Relaxed structures from a DFT study of atomic H adsorbed on Rh(111) precovered with 4.0 CHC per nm²

They can include metastable forms and reference structures, such as a clean host or a free molecule. Learned potentials proposed many of the starting structures, and made any amorphous part.

A slab (C8H5Rh64), relaxed in rev-vdW-DF2 with the first 32 atoms held:
77
Lattice="10.7803 0 0 -5.3901 9.336 0 0 0 22.5" pbc="T T F"
Rh 0 1.556 6
Rh 2.695 1.556 6
Rh 5.39 1.556 6
Rh 8.085 1.556 6
Rh -1.347 3.89 6
Rh 1.347 3.89 6
Rh 4.043 3.89 6
Rh 6.738 3.89 6
Rh -2.695 6.224 6
Rh 0 6.224 6
Rh 2.695 6.224 6
Rh 5.39 6.224 6
Rh -4.043 8.558 6
Rh -1.348 8.558 6
Rh 1.348 8.558 6
Rh 4.043 8.558 6
Rh 1.347 0.778 8.2
Rh 4.043 0.778 8.2
Rh 6.738 0.778 8.2
Rh 9.433 0.778 8.2
Rh 0 3.112 8.2
Rh 2.695 3.112 8.2
Rh 5.39 3.112 8.2
Rh 8.085 3.112 8.2
Rh -1.347 5.446 8.2
Rh 1.347 5.446 8.2
Rh 4.043 5.446 8.2
Rh 6.738 5.446 8.2
Rh -2.695 7.78 8.2
Rh 0 7.78 8.2
Rh 2.695 7.78 8.2
Rh 5.39 7.78 8.2
Rh 2.704 0 10.347
Rh -4.039 6.998 10.332
Rh 5.388 0.013 10.36
Rh 8.08 0.018 10.387
Rh 10.766 0.009 10.356
Rh 4.049 2.322 10.351
Rh 6.719 2.325 10.359
Rh -1.357 2.359 10.376
Rh 1.347 2.354 10.36
Rh -2.684 4.672 10.393
Rh 0.001 4.673 10.413
Rh 2.686 4.66 10.363
Rh 5.404 4.656 10.384
Rh -1.342 6.993 10.387
Rh 1.33 6.999 10.37
Rh 4.028 7.009 10.359
Rh 2.635 1.538 12.53
Rh -0.004 1.581 12.53
Rh 4.02 3.938 12.539
Rh 2.685 6.22 12.534
Rh -1.403 8.54 12.528
Rh 8.148 1.502 12.593
Rh 6.725 3.906 12.572
Rh 5.307 6.178 12.555
Rh 1.425 8.507 12.552
Rh 4.065 8.549 12.641
Rh -4.056 8.663 12.554
Rh -1.345 3.905 12.668
Rh -2.721 6.24 12.667
Rh -0.019 6.269 12.736
Rh 1.375 3.864 12.771
Rh 5.298 1.496 13.42
H 0.055 4.697 13.707
C 6.686 7.038 13.773
C 6.925 2.407 13.95
C -0.05 8.922 13.932
C 3.656 2.482 13.954
C 5.512 7.713 14.105
C 8.072 3.139 14.161
C 0.423 7.656 14.241
C 2.822 3.55 14.257
H 8.482 3.451 15.128
H 5.128 7.942 15.104
H 2.735 4.105 15.197
H 0.813 7.285 15.195

A slab (C8H5Rh64), relaxed in rev-vdW-DF2 with the first 32 atoms held:
77
Lattice="10.7803 0 0 -5.3901 9.336 0 0 0 22.5" pbc="T T F"
Rh 0 1.556 6
Rh 2.695 1.556 6
Rh 5.39 1.556 6
Rh 8.085 1.556 6
Rh -1.347 3.89 6
Rh 1.347 3.89 6
Rh 4.043 3.89 6
Rh 6.738 3.89 6
Rh -2.695 6.224 6
Rh 0 6.224 6
Rh 2.695 6.224 6
Rh 5.39 6.224 6
Rh -4.043 8.558 6
Rh -1.348 8.558 6
Rh 1.348 8.558 6
Rh 4.043 8.558 6
Rh 1.347 0.778 8.2
Rh 4.043 0.778 8.2
Rh 6.738 0.778 8.2
Rh 9.433 0.778 8.2
Rh 0 3.112 8.2
Rh 2.695 3.112 8.2
Rh 5.39 3.112 8.2
Rh 8.085 3.112 8.2
Rh -1.347 5.446 8.2
Rh 1.347 5.446 8.2
Rh 4.043 5.446 8.2
Rh 6.738 5.446 8.2
Rh -2.695 7.78 8.2
Rh 0 7.78 8.2
Rh 2.695 7.78 8.2
Rh 5.39 7.78 8.2
Rh -4.038 7.001 10.335
Rh 2.698 0.017 10.368
Rh 5.389 0.012 10.357
Rh 8.076 0.001 10.36
Rh 10.764 0.007 10.358
Rh 4.054 2.327 10.351
Rh 6.724 2.32 10.359
Rh -1.359 2.36 10.369
Rh 1.342 2.352 10.357
Rh -2.692 4.676 10.396
Rh -0.012 4.675 10.407
Rh 2.68 4.658 10.363
Rh 5.391 4.655 10.387
Rh -1.35 7 10.391
Rh 1.328 6.994 10.363
Rh 4.032 7.005 10.361
Rh 8.184 1.478 12.55
Rh -0.007 1.589 12.533
Rh 6.728 3.893 12.55
Rh 2.692 6.186 12.537
Rh 1.446 8.487 12.542
Rh -1.377 8.564 12.535
Rh 2.656 1.554 12.575
Rh 1.321 3.894 12.631
Rh 4.037 3.92 12.58
Rh 5.311 6.169 12.56
Rh 4.075 8.537 12.646
Rh -4.042 8.674 12.555
Rh -1.372 3.869 12.739
Rh -2.73 6.262 12.698
Rh 0.021 6.262 12.722
Rh 5.462 1.465 13.429
H -1.276 5.465 13.651
C 6.66 7.067 13.781
C 7.107 2.402 13.948
C -0.019 8.893 13.941
C 3.884 2.44 13.964
C 2.685 3.096 14.139
C 5.481 7.733 14.107
C 7.974 3.437 14.23
C 0.484 7.634 14.234
H 2.196 3.356 15.086
H 5.097 7.96 15.108
H 8.104 3.978 15.173
H 0.889 7.26 15.181

A slab (C8H5Rh64), relaxed in rev-vdW-DF2 with the first 32 atoms held:
77
Lattice="10.7803 0 0 -5.3901 9.336 0 0 0 22.5" pbc="T T F"
Rh 0 1.556 6
Rh 2.695 1.556 6
Rh 5.39 1.556 6
Rh 8.085 1.556 6
Rh -1.347 3.89 6
Rh 1.347 3.89 6
Rh 4.043 3.89 6
Rh 6.738 3.89 6
Rh -2.695 6.224 6
Rh 0 6.224 6
Rh 2.695 6.224 6
Rh 5.39 6.224 6
Rh -4.043 8.558 6
Rh -1.348 8.558 6
Rh 1.348 8.558 6
Rh 4.043 8.558 6
Rh 1.347 0.778 8.2
Rh 4.043 0.778 8.2
Rh 6.738 0.778 8.2
Rh 9.433 0.778 8.2
Rh 0 3.112 8.2
Rh 2.695 3.112 8.2
Rh 5.39 3.112 8.2
Rh 8.085 3.112 8.2
Rh -1.347 5.446 8.2
Rh 1.347 5.446 8.2
Rh 4.043 5.446 8.2
Rh 6.738 5.446 8.2
Rh -2.695 7.78 8.2
Rh 0 7.78 8.2
Rh 2.695 7.78 8.2
Rh 5.39 7.78 8.2
Rh -4.039 7 10.335
Rh 2.702 0.014 10.373
Rh 5.39 0.017 10.359
Rh 8.081 0.002 10.368
Rh 10.767 0.008 10.358
Rh 4.052 2.329 10.35
Rh 6.722 2.326 10.359
Rh -1.357 2.356 10.367
Rh 1.341 2.354 10.358
Rh -2.696 4.671 10.396
Rh -0.016 4.677 10.407
Rh 2.674 4.663 10.359
Rh 5.381 4.654 10.373
Rh -1.351 7.001 10.396
Rh 1.324 6.999 10.367
Rh 4.029 7.009 10.358
Rh 8.183 1.498 12.547
Rh 0.017 1.578 12.535
Rh 6.713 3.896 12.548
Rh 2.684 6.198 12.535
Rh 1.447 8.502 12.547
Rh -1.366 8.576 12.548
Rh 2.654 1.551 12.572
Rh 1.33 3.9 12.631
Rh 4.026 3.927 12.572
Rh 5.304 6.167 12.555
Rh 4.078 8.537 12.641
Rh -4.036 8.661 12.556
Rh -1.371 3.867 12.731
Rh -2.73 6.244 12.704
Rh 0.008 6.255 12.73
Rh 5.466 1.513 13.434
H -1.318 5.428 13.674
C 6.658 7.048 13.776
C 3.86 2.441 13.951
C 7.085 2.527 13.952
C 0.007 8.94 13.951
C 2.673 3.113 14.14
C 5.481 7.72 14.103
C 8.418 2.787 14.231
C 0.445 7.655 14.23
H 2.2 3.374 15.095
H 5.095 7.936 15.105
H 8.949 2.665 15.182
H 0.813 7.256 15.183

A slab (C8H5Rh64), relaxed in rev-vdW-DF2 with the first 32 atoms held:
77
Lattice="10.7803 0 0 -5.3901 9.336 0 0 0 22.5" pbc="T T F"
Rh 0 1.556 6
Rh 2.695 1.556 6
Rh 5.39 1.556 6
Rh 8.085 1.556 6
Rh -1.347 3.89 6
Rh 1.347 3.89 6
Rh 4.043 3.89 6
Rh 6.738 3.89 6
Rh -2.695 6.224 6
Rh 0 6.224 6
Rh 2.695 6.224 6
Rh 5.39 6.224 6
Rh -4.043 8.558 6
Rh -1.348 8.558 6
Rh 1.348 8.558 6
Rh 4.043 8.558 6
Rh 1.347 0.778 8.2
Rh 4.043 0.778 8.2
Rh 6.738 0.778 8.2
Rh 9.433 0.778 8.2
Rh 0 3.112 8.2
Rh 2.695 3.112 8.2
Rh 5.39 3.112 8.2
Rh 8.085 3.112 8.2
Rh -1.347 5.446 8.2
Rh 1.347 5.446 8.2
Rh 4.043 5.446 8.2
Rh 6.738 5.446 8.2
Rh -2.695 7.78 8.2
Rh 0 7.78 8.2
Rh 2.695 7.78 8.2
Rh 5.39 7.78 8.2
Rh -4.037 6.996 10.333
Rh -2.687 9.335 10.345
Rh 5.388 0.012 10.358
Rh 8.083 0.015 10.384
Rh 10.765 0.007 10.356
Rh 4.049 2.323 10.35
Rh 6.72 2.323 10.359
Rh -1.357 2.357 10.371
Rh 1.345 2.354 10.358
Rh -2.685 4.672 10.398
Rh -0.003 4.675 10.412
Rh 2.684 4.66 10.364
Rh 5.408 4.655 10.386
Rh -1.345 6.994 10.39
Rh 1.331 6.999 10.368
Rh 4.03 7.008 10.361
Rh 2.638 1.534 12.529
Rh 0 1.587 12.531
Rh 4.025 3.932 12.543
Rh 2.681 6.213 12.537
Rh 1.427 8.513 12.549
Rh -1.396 8.553 12.53
Rh 8.146 1.5 12.59
Rh 6.717 3.889 12.584
Rh 5.309 6.174 12.553
Rh 4.067 8.548 12.648
Rh -4.054 8.662 12.551
Rh -1.325 3.884 12.666
Rh 1.367 3.867 12.719
Rh -2.734 6.244 12.703
Rh 0.016 6.269 12.733
Rh 5.294 1.488 13.441
H -1.311 5.465 13.643
C 6.654 7.054 13.782
C -0.05 8.911 13.944
C 6.914 2.398 13.964
C 3.654 2.478 13.957
C 5.482 7.729 14.111
C 8.107 3.054 14.157
C 2.789 3.528 14.228
C 0.468 7.658 14.238
H 8.558 3.331 15.117
H 5.1 7.955 15.113
H 2.654 4.08 15.166
H 0.873 7.288 15.186
